Relaxed point defects in Ca2Pd9As3 (C2/c)

Each is one defect in a periodic cell, named by the atoms that it adds and removes. Nearby atoms may have rearranged, and its site needn't be the most stable one. Unless it was free, the lattice is the bulk crystal's, which may come from another functional.

One interstitial Co atom (As18Ca12CoPd54, net moment 1.9 μB), relaxed in r2SCAN with the lattice free:
85
Lattice="-4.3711 -0.0785 9.0573 6.6391 -11.5846 0.081 18.0034 -23.2141 18.3337" pbc="T T T"
Pd 5.567 -8.698 2.349
Pd 4.088 -6.27 2.374
Pd 5.564 -12.135 3.866
Pd 1.207 -4.581 3.927
Pd 3.321 -8.42 4.452
As 7.789 -13.513 4.553
As 5.623 -9.733 4.613
As 3.317 -5.721 4.66
Ca 5.543 -12.541 6.726
Pd 8.569 -12.98 6.901
Pd 4.862 -9.233 6.89
Pd 3.395 -6.763 6.909
Ca 1.128 -4.543 6.867
Pd 1.937 -9.177 6.966
Pd 7.204 -10.584 7.876
Pd 3.373 -11.111 8.428
Pd -1.032 -3.278 8.534
Pd 10.083 -14.767 8.593
Pd 12.293 -18.679 8.685
Pd 1.129 -7.047 8.811
As -3.183 -1.895 9.049
As 7.765 -13.696 9.147
As 10.119 -17.245 9.195
Co 8.989 -11.604 9.179
As 5.536 -9.607 9.351
Pd 3.355 -8.464 9.462
Pd 5.692 -12.238 9.646
Pd 7.853 -16.031 9.928
Pd 9.278 -17.957 11.419
Pd 7.964 -12.74 11.44
Ca 3.511 -11.013 11.361
Ca 12.311 -18.636 11.542
Ca 5.552 -14.761 11.478
Pd 13.196 -21.87 11.576
Ca 10.221 -15.095 11.593
Pd 7.836 -16.037 13.035
Pd 10.179 -20.042 13.068
Pd 14.62 -19.918 13.075
Pd 16.858 -23.909 13.241
Pd 5.663 -12.335 13.389
Pd 18.997 -27.771 13.618
As 10.123 -17.435 13.748
As 7.965 -13.646 13.74
As 12.281 -21.224 13.755
Pd 1.248 -7.099 13.878
Pd 14.583 -22.535 14.107
Pd 3.388 -10.961 14.254
Pd 5.626 -14.952 14.421
Pd 10.067 -14.829 14.427
Pd 12.409 -18.834 14.461
Ca 10.024 -19.775 15.903
Pd 7.049 -13.001 15.92
Ca 14.693 -20.109 16.017
Ca 7.934 -16.234 15.954
Pd 19.05 -26.094 16.09
Ca 16.735 -23.858 16.134
Pd 12.282 -22.13 16.056
Pd 10.968 -16.914 16.077
Pd 12.393 -18.839 17.568
Pd 14.554 -22.632 17.85
Pd 16.89 -26.407 18.034
As 14.71 -25.263 18.145
As 12.48 -21.174 18.348
As 10.126 -17.625 18.3
As 23.429 -32.975 18.447
As 21.31 -29.003 18.386
Pd 19.116 -27.824 18.685
Pd 7.953 -16.192 18.811
Pd 10.162 -20.103 18.903
Pd 21.278 -31.592 18.962
Pd 16.872 -23.76 19.068
Pd 13.041 -24.286 19.62
Pd 18.309 -25.693 20.529
Ca 19.118 -30.327 20.628
Pd 16.85 -28.108 20.587
Pd 15.384 -25.637 20.606
Pd 11.677 -21.891 20.595
Ca 14.703 -22.33 20.77
As 16.928 -29.149 22.836
As 14.622 -25.137 22.883
As 12.456 -21.358 22.942
Pd 16.925 -26.451 23.043
Pd 19.038 -30.289 23.569
Pd 14.681 -22.735 23.63
Pd 16.157 -28.6 25.122
